Relaxed structures from a DFT study of these cases:
- a 2-atom Mg cluster on bare cubic TaN(100), distorted
- a single Mg adatom on bare cubic TaN(100), distorted
- a 3-atom Mg cluster on bare cubic TaN(100), distorted
- a 4-atom Mg cluster on bare cubic TaN(100), distorted
- a 5-atom Mg cluster on bare cubic TaN(100), distorted
- a 6-atom Mg cluster on bare cubic TaN(100), distorted

They can include metastable forms and reference structures, such as a clean host or a free molecule. Learned potentials proposed many of the starting structures, and made any amorphous part.

A slab (Mg5N48Ta48, net moment 1.3 μB), relaxed in r2SCAN+rVV10 with the first 32 atoms held:
101
Lattice="12.4087 0 0 0 12.4087 0 0 0 23.4" pbc="T T F"
N 0 0 2
N 3.102 0 2
N 6.204 0 2
N 9.307 0 2
Ta 1.551 1.551 2
Ta 4.653 1.551 2
Ta 7.755 1.551 2
Ta 10.858 1.551 2
N 0 3.102 2
N 3.102 3.102 2
N 6.204 3.102 2
N 9.307 3.102 2
Ta 1.551 4.653 2
Ta 4.653 4.653 2
Ta 7.755 4.653 2
Ta 10.858 4.653 2
N 0 6.204 2
N 3.102 6.204 2
N 6.204 6.204 2
N 9.307 6.204 2
Ta 1.551 7.755 2
Ta 4.653 7.755 2
Ta 7.755 7.755 2
Ta 10.858 7.755 2
N 0 9.306 2
N 3.102 9.306 2
N 6.204 9.306 2
N 9.307 9.306 2
Ta 1.551 10.858 2
Ta 4.653 10.858 2
Ta 7.755 10.858 2
Ta 10.858 10.858 2
Ta 6.374 0.018 4.143
N 4.65 1.375 4.137
N 10.859 1.371 4.122
N 1.559 1.734 4.127
N 7.777 1.728 4.085
Ta 6.039 3.099 4.138
Ta 12.242 3.1 4.145
N 1.534 4.476 4.118
N 7.74 4.469 4.091
N 4.664 4.823 4.109
N 10.887 4.839 4.078
Ta 6.383 6.194 4.139
N 4.667 7.57 4.116
N 10.859 7.57 4.095
N 1.543 7.93 4.128
N 7.728 7.94 4.092
Ta 6.02 9.301 4.13
Ta 12.234 9.284 4.14
N 1.531 10.674 4.106
N 7.741 10.679 4.123
N 4.663 11.042 4.15
Ta 0.166 0.01 4.151
Ta 2.982 0.009 4.237
Ta 9.457 3.12 4.219
Ta 0.177 6.205 4.156
Ta 9.159 6.209 4.221
Ta 3.221 9.289 4.236
N 10.876 11.022 4.17
Ta 9.185 0.011 4.269
Ta 3.237 3.119 4.269
Ta 2.97 6.192 4.25
Ta 9.423 9.279 4.272
Ta 1.586 1.521 6.215
Ta 4.566 10.842 6.229
Ta 1.623 10.885 6.209
Ta 7.811 10.859 6.208
Ta 10.779 10.852 6.244
Ta 7.775 1.403 6.282
Ta 4.527 1.6 6.292
Ta 10.818 1.559 6.295
N 6.227 3.08 6.278
Ta 10.819 4.482 6.301
Ta 4.562 4.566 6.313
Ta 1.671 4.699 6.293
Ta 7.856 4.751 6.28
N -0.001 6.213 6.283
N 6.188 6.223 6.275
Ta 7.85 7.734 6.308
Ta 1.675 7.756 6.29
Ta 4.579 7.874 6.272
Ta 10.813 7.903 6.291
N 9.194 3.03 6.392
N 0.038 3.062 6.363
N 9.461 6.218 6.387
N 6.2 9.34 6.364
N 0.018 9.358 6.395
N 0.007 12.4 6.45
N 6.173 12.36 6.397
N 3.18 6.224 6.547
N 3.008 3.08 6.648
N 9.334 12.37 6.642
N 3.116 0.003 6.672
N 3.065 9.347 6.709
N 9.268 9.355 6.66
Mg 6.253 3.117 8.448
Mg 6.185 6.223 8.435
Mg 12.379 6.236 8.43
Mg 9.281 3.045 8.547
Mg 9.365 6.217 8.546

A slab (Mg5N48Ta48), relaxed in RPBE with the first 32 atoms held:
101
Lattice="12.4087 0 0 0 12.4087 0 0 0 23.4" pbc="T T F"
N 0 0 2
N 3.102 0 2
N 6.204 0 2
N 9.307 0 2
Ta 1.551 1.551 2
Ta 4.653 1.551 2
Ta 7.755 1.551 2
Ta 10.858 1.551 2
N 0 3.102 2
N 3.102 3.102 2
N 6.204 3.102 2
N 9.307 3.102 2
Ta 1.551 4.653 2
Ta 4.653 4.653 2
Ta 7.755 4.653 2
Ta 10.858 4.653 2
N 0 6.204 2
N 3.102 6.204 2
N 6.204 6.204 2
N 9.307 6.204 2
Ta 1.551 7.755 2
Ta 4.653 7.755 2
Ta 7.755 7.755 2
Ta 10.858 7.755 2
N 0 9.306 2
N 3.102 9.306 2
N 6.204 9.306 2
N 9.307 9.306 2
Ta 1.551 10.858 2
Ta 4.653 10.858 2
Ta 7.755 10.858 2
Ta 10.858 10.858 2
N 7.774 1.719 4.139
N 7.755 4.489 4.121
N 10.872 4.828 4.125
N 10.861 7.596 4.145
N 7.746 7.931 4.138
Ta 0.144 0.006 4.193
Ta 6.351 0.015 4.187
N 4.655 1.397 4.182
N 10.867 1.393 4.165
N 1.558 1.718 4.16
Ta 6.061 3.101 4.182
Ta 12.272 3.112 4.203
N 1.552 4.496 4.162
N 4.664 4.811 4.153
Ta 0.151 6.207 4.185
Ta 6.357 6.204 4.183
N 4.663 7.594 4.162
N 1.558 7.913 4.165
Ta 6.06 9.299 4.19
Ta 12.274 9.295 4.197
N 1.548 10.698 4.166
N 7.757 10.7 4.172
N 4.666 11.023 4.182
N 10.866 11.012 4.187
Ta 3.005 0.009 4.272
Ta 9.198 0.017 4.31
Ta 3.223 3.118 4.326
Ta 9.444 3.114 4.271
Ta 2.99 6.196 4.301
Ta 9.18 6.216 4.26
Ta 3.207 9.294 4.289
Ta 9.418 9.286 4.315
Ta 1.596 1.514 6.301
Ta 7.846 4.738 6.344
Ta 4.573 10.84 6.319
Ta 1.622 10.859 6.314
Ta 7.818 10.851 6.301
Ta 10.808 10.855 6.318
Ta 7.782 1.433 6.371
Ta 10.828 1.538 6.373
Ta 4.548 1.569 6.379
N 6.226 3.083 6.371
Ta 10.842 4.515 6.387
Ta 4.57 4.574 6.402
Ta 1.638 4.672 6.385
N 6.187 6.22 6.363
N 12.407 6.218 6.363
Ta 1.655 7.775 6.379
Ta 7.83 7.767 6.39
Ta 4.588 7.852 6.368
Ta 10.823 7.882 6.385
N 9.233 3.047 6.506
N 0.037 3.056 6.48
N 9.427 6.226 6.485
N 6.203 9.343 6.495
N 0.023 9.35 6.532
N 6.18 12.37 6.492
N 3.15 6.218 6.642
N 0.017 12.396 6.559
N 9.333 12.371 6.747
N 3.031 3.075 6.769
N 9.292 9.355 6.782
N 3.111 12.401 6.809
N 3.086 9.335 6.869
Mg 6.256 3.117 8.623
Mg 6.19 6.225 8.597
Mg 12.405 6.208 8.605
Mg 9.302 3.07 8.732
Mg 9.355 6.239 8.725

A slab (Mg5N48Ta48, net moment 1 μB), relaxed in r2SCAN+rVV10 with the first 32 atoms held:
101
Lattice="12.4087 0 0 0 12.4087 0 0 0 23.4" pbc="T T F"
N 0 0 2
N 3.102 0 2
N 6.204 0 2
N 9.307 0 2
Ta 1.551 1.551 2
Ta 4.653 1.551 2
Ta 7.755 1.551 2
Ta 10.858 1.551 2
N 0 3.102 2
N 3.102 3.102 2
N 6.204 3.102 2
N 9.307 3.102 2
Ta 1.551 4.653 2
Ta 4.653 4.653 2
Ta 7.755 4.653 2
Ta 10.858 4.653 2
N 0 6.204 2
N 3.102 6.204 2
N 6.204 6.204 2
N 9.307 6.204 2
Ta 1.551 7.755 2
Ta 4.653 7.755 2
Ta 7.755 7.755 2
Ta 10.858 7.755 2
N 0 9.306 2
N 3.102 9.306 2
N 6.204 9.306 2
N 9.307 9.306 2
Ta 1.551 10.858 2
Ta 4.653 10.858 2
Ta 7.755 10.858 2
Ta 10.858 10.858 2
Ta 2.934 0.011 4.12
Ta 9.103 0.013 4.126
N 10.825 1.381 4.131
N 1.552 1.75 4.143
N 7.775 1.756 4.12
Ta 3.26 3.128 4.135
Ta 9.498 3.131 4.143
N 1.554 4.497 4.137
N 7.794 4.491 4.126
N 4.662 4.841 4.114
N 10.849 4.867 4.103
Ta 2.959 6.218 4.134
N 4.669 7.605 4.067
N 10.861 7.581 4.147
N 1.556 7.935 4.121
N 7.741 7.97 4.07
Ta 3.26 9.31 4.138
N 1.56 10.701 4.124
N 7.778 10.685 4.117
N 10.811 11.047 4.114
N 4.617 11.061 4.119
Ta 0.101 0.007 4.243
N 4.647 1.4 4.155
Ta 12.278 3.128 4.219
Ta 6.36 6.22 4.212
Ta 9.128 6.238 4.162
Ta 6.052 9.341 4.25
Ta 9.48 9.299 4.152
Ta 12.28 9.312 4.225
Ta 6.093 3.134 4.273
Ta 0.14 6.215 4.273
Ta 6.323 12.404 4.25
Ta 1.44 1.493 6.231
Ta 7.68 1.54 6.211
Ta 10.942 1.516 6.228
Ta 4.712 1.602 6.229
Ta 10.908 4.637 6.203
Ta 10.944 7.75 6.224
Ta 10.956 10.877 6.21
Ta 4.74 4.523 6.296
Ta 7.679 4.597 6.29
Ta 1.439 4.727 6.301
N 3.138 6.202 6.279
Ta 1.427 7.649 6.305
Ta 7.786 7.64 6.271
Ta 4.71 7.905 6.303
N 3.034 9.339 6.288
Ta 4.763 10.795 6.322
Ta 7.704 10.946 6.276
Ta 1.454 10.988 6.28
N 3.095 0.042 6.355
N 9.3 0.016 6.431
N 3.077 3.081 6.363
N 9.331 3.087 6.414
N 6.143 6.205 6.395
N 9.329 6.161 6.412
N 6.375 9.293 6.445
N 9.363 9.315 6.373
N 6.163 0.033 6.602
N 0.019 3.103 6.614
N 0.022 9.315 6.552
N 6.251 3.04 6.694
N 12.308 6.179 6.69
N 12.363 0.015 6.785
Mg 3.142 6.216 8.463
Mg 3.066 9.348 8.472
Mg 6.195 6.23 8.569
Mg 6.276 9.303 8.608
Mg 4.564 7.872 10.607

A slab (Mg5N48Ta48, net moment 0.8 μB), relaxed in RPBE with the first 32 atoms held:
101
Lattice="12.4087 0 0 0 12.4087 0 0 0 23.4" pbc="T T F"
N 0 0 2
N 3.102 0 2
N 6.204 0 2
N 9.307 0 2
Ta 1.551 1.551 2
Ta 4.653 1.551 2
Ta 7.755 1.551 2
Ta 10.858 1.551 2
N 0 3.102 2
N 3.102 3.102 2
N 6.204 3.102 2
N 9.307 3.102 2
Ta 1.551 4.653 2
Ta 4.653 4.653 2
Ta 7.755 4.653 2
Ta 10.858 4.653 2
N 0 6.204 2
N 3.102 6.204 2
N 6.204 6.204 2
N 9.307 6.204 2
Ta 1.551 7.755 2
Ta 4.653 7.755 2
Ta 7.755 7.755 2
Ta 10.858 7.755 2
N 0 9.306 2
N 3.102 9.306 2
N 6.204 9.306 2
N 9.307 9.306 2
Ta 1.551 10.858 2
Ta 4.653 10.858 2
Ta 7.755 10.858 2
Ta 10.858 10.858 2
N 4.663 4.816 4.145
N 4.662 7.6 4.104
N 1.555 7.912 4.149
N 7.748 7.937 4.115
N 4.641 11.031 4.136
N 4.656 1.4 4.171
N 10.845 1.39 4.161
N 1.552 1.718 4.18
N 7.766 1.719 4.179
Ta 3.238 3.117 4.186
Ta 9.46 3.113 4.197
N 1.553 4.501 4.178
N 7.776 4.495 4.157
N 10.851 4.833 4.163
Ta 2.97 6.209 4.186
Ta 9.151 6.219 4.215
N 10.862 7.595 4.162
Ta 3.248 9.302 4.191
Ta 9.446 9.304 4.197
N 1.563 10.703 4.169
N 7.758 10.694 4.153
N 10.842 11.02 4.169
Ta 2.961 12.407 4.182
Ta 9.15 12.405 4.194
Ta 6.103 3.124 4.315
Ta 12.296 3.118 4.266
Ta 0.126 6.205 4.311
Ta 6.339 6.213 4.262
Ta 6.067 9.318 4.293
Ta 12.303 9.307 4.277
Ta 0.101 12.403 4.285
Ta 6.319 12.392 4.305
Ta 1.463 1.51 6.312
Ta 10.928 1.534 6.314
Ta 4.721 1.573 6.303
Ta 7.707 1.551 6.314
Ta 10.902 4.64 6.304
Ta 10.921 7.747 6.294
Ta 10.931 10.89 6.308
Ta 4.71 4.528 6.374
Ta 7.716 4.62 6.379
Ta 1.45 4.693 6.386
N 3.128 6.191 6.379
Ta 1.446 7.672 6.381
Ta 7.774 7.68 6.365
Ta 4.705 7.849 6.383
N 3.044 9.328 6.382
Ta 4.726 10.834 6.386
Ta 7.741 10.941 6.369
Ta 1.459 10.96 6.368
N 3.1 0.028 6.475
N 3.078 3.069 6.478
N 6.159 6.183 6.494
N 9.327 6.175 6.53
N 6.324 9.32 6.527
N 9.347 9.317 6.478
N 9.312 0.019 6.58
N 9.33 3.089 6.56
N 6.193 0.026 6.729
N 12.407 9.317 6.665
N 0.007 3.097 6.759
N 6.241 3.057 6.78
N 12.329 6.184 6.785
N 12.375 0.02 6.88
Mg 3.127 6.205 8.644
Mg 3.076 9.343 8.643
Mg 6.211 6.216 8.738
Mg 6.265 9.321 8.76
Mg 4.577 7.854 10.841

A slab (Mg6N48Ta48), relaxed in PBEsol with the first 32 atoms held:
102
Lattice="12.4087 0 0 0 12.4087 0 0 0 23.4" pbc="T T F"
N 0 0 2
N 3.102 0 2
N 6.204 0 2
N 9.307 0 2
Ta 1.551 1.551 2
Ta 4.653 1.551 2
Ta 7.755 1.551 2
Ta 10.858 1.551 2
N 0 3.102 2
N 3.102 3.102 2
N 6.204 3.102 2
N 9.307 3.102 2
Ta 1.551 4.653 2
Ta 4.653 4.653 2
Ta 7.755 4.653 2
Ta 10.858 4.653 2
N 0 6.204 2
N 3.102 6.204 2
N 6.204 6.204 2
N 9.307 6.204 2
Ta 1.551 7.755 2
Ta 4.653 7.755 2
Ta 7.755 7.755 2
Ta 10.858 7.755 2
N 0 9.306 2
N 3.102 9.306 2
N 6.204 9.306 2
N 9.307 9.306 2
Ta 1.551 10.858 2
Ta 4.653 10.858 2
Ta 7.755 10.858 2
Ta 10.858 10.858 2
N 4.659 1.382 4.115
N 10.854 1.382 4.11
N 1.553 1.712 4.104
N 7.764 1.719 4.114
N 1.557 4.476 4.089
N 7.761 4.487 4.116
N 4.657 4.82 4.094
N 10.866 4.827 4.084
N 4.657 7.588 4.094
N 10.867 7.581 4.084
N 1.557 7.932 4.089
N 7.761 7.92 4.116
N 1.553 10.696 4.103
N 7.765 10.689 4.114
N 4.659 11.026 4.114
N 10.854 11.025 4.11
Ta 0.14 -0.001 4.227
Ta 2.958 -0.001 4.185
Ta 6.328 -0.001 4.197
Ta 9.179 -0.001 4.181
Ta 3.248 3.109 4.151
Ta 6.066 3.103 4.198
Ta 9.466 3.105 4.171
Ta 12.274 3.11 4.171
Ta 0.157 6.204 4.173
Ta 2.961 6.204 4.157
Ta 6.327 6.204 4.207
Ta 9.184 6.204 4.193
Ta 3.248 9.299 4.151
Ta 6.066 9.305 4.198
Ta 9.466 9.302 4.171
Ta 12.274 9.298 4.17
Ta 7.738 1.538 6.206
Ta 10.844 1.526 6.25
Ta 7.743 4.651 6.201
Ta 7.743 7.756 6.201
Ta 7.739 10.869 6.206
Ta 10.845 10.88 6.25
Ta 1.527 1.451 6.288
Ta 4.735 1.556 6.253
N 0.027 3.108 6.326
N 3.087 3.097 6.296
Ta 4.757 4.568 6.268
Ta 10.786 4.579 6.258
Ta 1.542 4.796 6.274
N 3.237 6.204 6.3
N 12.269 6.203 6.324
Ta 1.542 7.611 6.274
Ta 4.757 7.839 6.267
Ta 10.787 7.827 6.258
N 0.028 9.299 6.326
N 3.087 9.31 6.296
Ta 4.735 10.851 6.253
Ta 1.527 10.956 6.287
N 3.153 -0.001 6.431
N 9.289 -0.001 6.542
N 12.357 -0.001 6.53
N 6.281 3.075 6.549
N 9.266 3.063 6.473
N 6.232 6.204 6.515
N 9.276 6.204 6.485
N 6.281 9.332 6.549
N 9.266 9.344 6.473
N 6.22 -0.001 6.597
Mg 0.025 3.121 8.484
Mg 3.077 3.107 8.456
Mg 3.203 6.204 8.468
Mg 12.307 6.204 8.492
Mg 0.025 9.286 8.484
Mg 3.077 9.3 8.456

A slab (Mg6N48Ta48), relaxed in PBEsol with the first 32 atoms held:
102
Lattice="12.4087 0 0 0 12.4087 0 0 0 23.4" pbc="T T F"
N 0 0 2
N 3.102 0 2
N 6.204 0 2
N 9.307 0 2
Ta 1.551 1.551 2
Ta 4.653 1.551 2
Ta 7.755 1.551 2
Ta 10.858 1.551 2
N 0 3.102 2
N 3.102 3.102 2
N 6.204 3.102 2
N 9.307 3.102 2
Ta 1.551 4.653 2
Ta 4.653 4.653 2
Ta 7.755 4.653 2
Ta 10.858 4.653 2
N 0 6.204 2
N 3.102 6.204 2
N 6.204 6.204 2
N 9.307 6.204 2
Ta 1.551 7.755 2
Ta 4.653 7.755 2
Ta 7.755 7.755 2
Ta 10.858 7.755 2
N 0 9.306 2
N 3.102 9.306 2
N 6.204 9.306 2
N 9.307 9.306 2
Ta 1.551 10.858 2
Ta 4.653 10.858 2
Ta 7.755 10.858 2
Ta 10.858 10.858 2
N 4.664 1.376 4.12
N 10.874 1.385 4.125
N 1.543 1.714 4.11
N 7.75 1.713 4.116
Ta 6.055 3.111 4.15
N 1.555 4.484 4.116
N 7.745 4.471 4.09
N 4.662 4.817 4.114
N 10.864 4.816 4.094
Ta 0.155 6.202 4.146
Ta 6.368 6.206 4.149
N 4.665 7.584 4.103
N 10.872 7.571 4.082
N 1.55 7.915 4.116
N 7.755 7.916 4.074
Ta 6.064 9.293 4.148
N 1.552 10.679 4.11
N 7.768 10.684 4.095
N 4.655 11.014 4.125
N 10.87 11.019 4.115
Ta 0.153 12.396 4.148
Ta 6.358 12.39 4.146
Ta 3.219 3.116 4.21
Ta 9.429 3.118 4.224
Ta 12.26 3.115 4.158
Ta 2.982 6.21 4.216
Ta 9.173 6.196 4.189
Ta 3.229 9.287 4.229
Ta 9.443 9.286 4.199
Ta 12.262 9.289 4.16
Ta 2.987 12.393 4.198
Ta 9.19 12.392 4.218
Ta 1.614 1.549 6.201
Ta 4.587 1.577 6.207
Ta 7.808 1.551 6.196
Ta 10.806 1.557 6.208
Ta 1.588 10.877 6.198
Ta 10.82 4.53 6.272
Ta 1.648 4.644 6.262
Ta 4.587 4.562 6.253
Ta 7.819 4.652 6.265
N 6.176 6.184 6.302
N 12.406 6.193 6.281
Ta 1.638 7.744 6.267
Ta 7.823 7.676 6.28
Ta 4.56 7.833 6.275
Ta 10.842 7.895 6.278
N 6.221 9.328 6.301
Ta 4.552 10.831 6.262
Ta 10.835 10.852 6.258
Ta 7.786 10.981 6.256
N 0.016 0.011 6.44
N 6.183 0.038 6.397
N 0.017 3.058 6.423
N 6.201 3.07 6.408
N 9.41 6.189 6.365
N 0.037 9.349 6.394
N 9.233 9.36 6.388
N 3.147 6.192 6.505
N 3.112 0.006 6.599
N 9.334 0.032 6.573
N 9.285 3.058 6.593
N 3.039 9.333 6.61
N 3.081 3.074 6.654
Mg 12.393 6.192 8.432
Mg 6.18 6.181 8.479
Mg 6.236 9.302 8.473
Mg 9.358 6.158 8.558
Mg 9.302 9.303 8.571
Mg 7.695 7.682 10.603

A slab (Mg6N48Ta48, net moment 0.3 μB), relaxed in r2SCAN+rVV10 with the first 32 atoms held:
102
Lattice="12.4087 0 0 0 12.4087 0 0 0 23.4" pbc="T T F"
N 0 0 2
N 3.102 0 2
N 6.204 0 2
N 9.307 0 2
Ta 1.551 1.551 2
Ta 4.653 1.551 2
Ta 7.755 1.551 2
Ta 10.858 1.551 2
N 0 3.102 2
N 3.102 3.102 2
N 6.204 3.102 2
N 9.307 3.102 2
Ta 1.551 4.653 2
Ta 4.653 4.653 2
Ta 7.755 4.653 2
Ta 10.858 4.653 2
N 0 6.204 2
N 3.102 6.204 2
N 6.204 6.204 2
N 9.307 6.204 2
Ta 1.551 7.755 2
Ta 4.653 7.755 2
Ta 7.755 7.755 2
Ta 10.858 7.755 2
N 0 9.306 2
N 3.102 9.306 2
N 6.204 9.306 2
N 9.307 9.306 2
Ta 1.551 10.858 2
Ta 4.653 10.858 2
Ta 7.755 10.858 2
Ta 10.858 10.858 2
N 4.651 1.375 4.131
N 10.855 1.378 4.131
N 1.543 1.726 4.112
N 7.774 1.736 4.107
Ta 3.258 3.11 4.132
N 1.558 4.471 4.088
N 7.763 4.476 4.139
N 4.662 4.826 4.104
N 10.878 4.853 4.067
Ta 2.956 6.202 4.14
N 4.661 7.586 4.101
N 10.872 7.557 4.065
N 1.566 7.938 4.091
N 7.767 7.933 4.135
Ta 3.26 9.303 4.132
N 1.541 10.685 4.109
N 7.775 10.677 4.122
N 4.653 11.038 4.133
N 10.856 11.033 4.123
Ta 2.931 0 4.151
Ta 6.33 0.001 4.227
Ta 9.162 0.001 4.18
Ta 6.065 3.101 4.249
Ta 9.49 3.118 4.166
Ta 12.256 3.114 4.199
Ta 0.18 6.207 4.225
Ta 6.347 6.206 4.243
Ta 9.164 6.203 4.198
Ta 6.067 9.311 4.249
Ta 9.491 9.294 4.166
Ta 12.259 9.291 4.198
Ta 0.137 0.001 4.293
Ta 7.722 1.523 6.214
Ta 7.694 4.651 6.226
Ta 7.698 7.751 6.224
Ta 7.721 10.871 6.222
Ta 1.496 1.443 6.308
Ta 10.864 1.488 6.275
Ta 4.767 1.602 6.284
N 3.071 3.097 6.271
Ta 4.775 4.531 6.298
Ta 10.782 4.569 6.268
Ta 1.5 4.821 6.296
N 3.226 6.206 6.271
Ta 1.496 7.595 6.3
Ta 10.791 7.84 6.268
Ta 4.775 7.876 6.298
N 3.071 9.312 6.27
Ta 4.771 10.802 6.288
Ta 10.864 10.912 6.277
Ta 1.501 10.971 6.307
N 3.143 0.002 6.37
N 0.02 3.104 6.368
N 9.273 3.057 6.443
N 12.205 6.202 6.369
N 0.026 9.307 6.366
N 9.274 9.347 6.446
N 9.26 6.202 6.477
N 6.322 3.066 6.641
N 6.195 6.203 6.558
N 6.322 9.335 6.648
N 6.195 12.407 6.634
N 9.28 12.405 6.559
N 12.354 12.407 6.65
Mg 3.057 3.106 8.441
Mg 3.193 6.205 8.438
Mg 3.059 9.306 8.44
Mg 0.012 3.136 8.517
Mg 12.267 6.206 8.519
Mg 0.007 9.286 8.516

A slab (Mg6N48Ta48, net moment 0.7 μB), relaxed in RPBE with the first 32 atoms held:
102
Lattice="12.4087 0 0 0 12.4087 0 0 0 23.4" pbc="T T F"
N 0 0 2
N 3.102 0 2
N 6.204 0 2
N 9.307 0 2
Ta 1.551 1.551 2
Ta 4.653 1.551 2
Ta 7.755 1.551 2
Ta 10.858 1.551 2
N 0 3.102 2
N 3.102 3.102 2
N 6.204 3.102 2
N 9.307 3.102 2
Ta 1.551 4.653 2
Ta 4.653 4.653 2
Ta 7.755 4.653 2
Ta 10.858 4.653 2
N 0 6.204 2
N 3.102 6.204 2
N 6.204 6.204 2
N 9.307 6.204 2
Ta 1.551 7.755 2
Ta 4.653 7.755 2
Ta 7.755 7.755 2
Ta 10.858 7.755 2
N 0 9.306 2
N 3.102 9.306 2
N 6.204 9.306 2
N 9.307 9.306 2
Ta 1.551 10.858 2
Ta 4.653 10.858 2
Ta 7.755 10.858 2
Ta 10.858 10.858 2
N 1.546 1.703 4.144
N 1.562 4.477 4.133
N 4.645 4.812 4.133
N 10.875 4.823 4.124
N 4.645 7.593 4.133
N 10.875 7.583 4.125
N 1.562 7.928 4.133
N 1.546 10.703 4.143
N 4.653 1.386 4.157
N 10.871 1.392 4.157
N 7.764 1.704 4.171
Ta 3.248 3.097 4.184
Ta 9.454 3.106 4.206
Ta 12.275 3.11 4.218
N 7.76 4.506 4.178
Ta 2.954 6.203 4.206
N 7.76 7.9 4.178
Ta 3.248 9.309 4.184
Ta 9.454 9.3 4.205
Ta 12.275 9.296 4.218
N 7.764 10.701 4.171
N 4.653 11.02 4.157
N 10.87 11.014 4.157
Ta 6.304 -0.001 4.281
Ta 6.074 3.101 4.253
Ta 0.157 6.203 4.257
Ta 6.304 6.203 4.309
Ta 9.21 6.203 4.285
Ta 6.074 9.304 4.253
Ta 0.132 12.407 4.341
Ta 2.963 12.407 4.265
Ta 9.205 12.407 4.256
Ta 7.733 1.494 6.324
Ta 7.725 4.685 6.314
Ta 7.724 7.719 6.314
Ta 7.733 10.91 6.323
Ta 1.534 1.462 6.4
Ta 4.741 1.518 6.361
Ta 10.828 1.496 6.362
N 0.004 3.097 6.42
N 3.094 3.097 6.371
Ta 4.75 4.59 6.364
Ta 10.78 4.605 6.363
Ta 1.518 4.785 6.377
N 3.204 6.202 6.4
Ta 1.518 7.618 6.378
Ta 4.75 7.814 6.364
Ta 10.78 7.798 6.362
N 0.004 9.305 6.419
N 3.094 9.306 6.371
Ta 1.534 10.941 6.399
Ta 4.741 10.887 6.361
Ta 10.829 10.908 6.362
N 9.259 3.07 6.54
N 12.265 6.202 6.468
N 9.259 9.335 6.539
N 3.147 12.406 6.577
N 6.279 3.073 6.657
N 6.208 6.202 6.725
N 9.269 6.202 6.671
N 6.279 9.331 6.657
N 12.368 12.406 6.696
N 9.287 12.406 6.77
N 6.216 12.406 6.869
Mg 3.082 3.108 8.617
Mg 3.082 9.296 8.617
Mg 12.407 3.105 8.657
Mg 3.19 6.202 8.654
Mg 12.31 6.202 8.706
Mg 12.407 9.299 8.657

A slab (Mg6N48Ta48, net moment 0.5 μB), relaxed in r2SCAN+rVV10 with the first 32 atoms held:
102
Lattice="12.4087 0 0 0 12.4087 0 0 0 23.4" pbc="T T F"
N 0 0 2
N 3.102 0 2
N 6.204 0 2
N 9.307 0 2
Ta 1.551 1.551 2
Ta 4.653 1.551 2
Ta 7.755 1.551 2
Ta 10.858 1.551 2
N 0 3.102 2
N 3.102 3.102 2
N 6.204 3.102 2
N 9.307 3.102 2
Ta 1.551 4.653 2
Ta 4.653 4.653 2
Ta 7.755 4.653 2
Ta 10.858 4.653 2
N 0 6.204 2
N 3.102 6.204 2
N 6.204 6.204 2
N 9.307 6.204 2
Ta 1.551 7.755 2
Ta 4.653 7.755 2
Ta 7.755 7.755 2
Ta 10.858 7.755 2
N 0 9.306 2
N 3.102 9.306 2
N 6.204 9.306 2
N 9.307 9.306 2
Ta 1.551 10.858 2
Ta 4.653 10.858 2
Ta 7.755 10.858 2
Ta 10.858 10.858 2
N 1.532 1.734 4.106
N 7.744 1.726 4.125
Ta 6.023 3.105 4.128
Ta 12.229 3.119 4.143
N 1.539 4.477 4.126
N 7.726 4.463 4.091
N 4.667 4.833 4.118
N 10.863 4.834 4.093
Ta 0.176 6.204 4.148
Ta 6.382 6.213 4.146
N 4.663 7.58 4.107
N 10.875 7.564 4.073
N 1.539 7.93 4.119
N 7.752 7.929 4.077
Ta 6.048 9.299 4.137
Ta 12.24 9.296 4.145
N 1.552 10.67 4.125
N 7.771 10.676 4.09
N 4.659 11.027 4.138
N 10.872 11.034 4.125
Ta 0.172 12.399 4.15
Ta 6.376 12.391 4.135
N 4.665 1.365 4.151
N 10.878 1.378 4.166
Ta 3.217 3.118 4.24
Ta 9.158 6.193 4.221
Ta 9.453 9.287 4.231
Ta 2.984 12.396 4.233
Ta 9.426 3.121 4.266
Ta 2.968 6.212 4.252
Ta 3.232 9.289 4.27
Ta 9.193 12.395 4.268
Ta 1.626 1.532 6.208
Ta 7.821 1.544 6.211
Ta 4.566 1.578 6.232
Ta 10.783 1.556 6.242
Ta 1.586 10.887 6.213
Ta 4.575 4.533 6.268
Ta 10.805 4.522 6.292
Ta 1.678 4.652 6.287
Ta 7.853 4.677 6.292
N 6.178 6.183 6.293
N 12.407 6.196 6.275
Ta 1.667 7.713 6.293
Ta 7.838 7.663 6.306
Ta 4.555 7.853 6.296
Ta 10.825 7.925 6.294
N 6.23 9.329 6.284
Ta 4.525 10.8 6.295
Ta 10.803 10.859 6.293
Ta 7.794 11.005 6.275
N 0.01 0.011 6.442
N 6.181 0.043 6.382
N 0.014 3.057 6.392
N 6.202 3.067 6.364
N 9.446 6.202 6.4
N 0.033 9.353 6.361
N 9.199 9.369 6.426
N 3.183 6.189 6.551
N 9.336 0.04 6.666
N 3.064 3.064 6.719
N 9.27 3.058 6.656
N 3.003 9.329 6.659
N 3.121 12.405 6.659
Mg 12.383 6.189 8.425
Mg 6.183 6.173 8.471
Mg 6.233 9.312 8.467
Mg 9.364 6.172 8.587
Mg 9.3 9.312 8.603
Mg 7.648 7.679 10.601
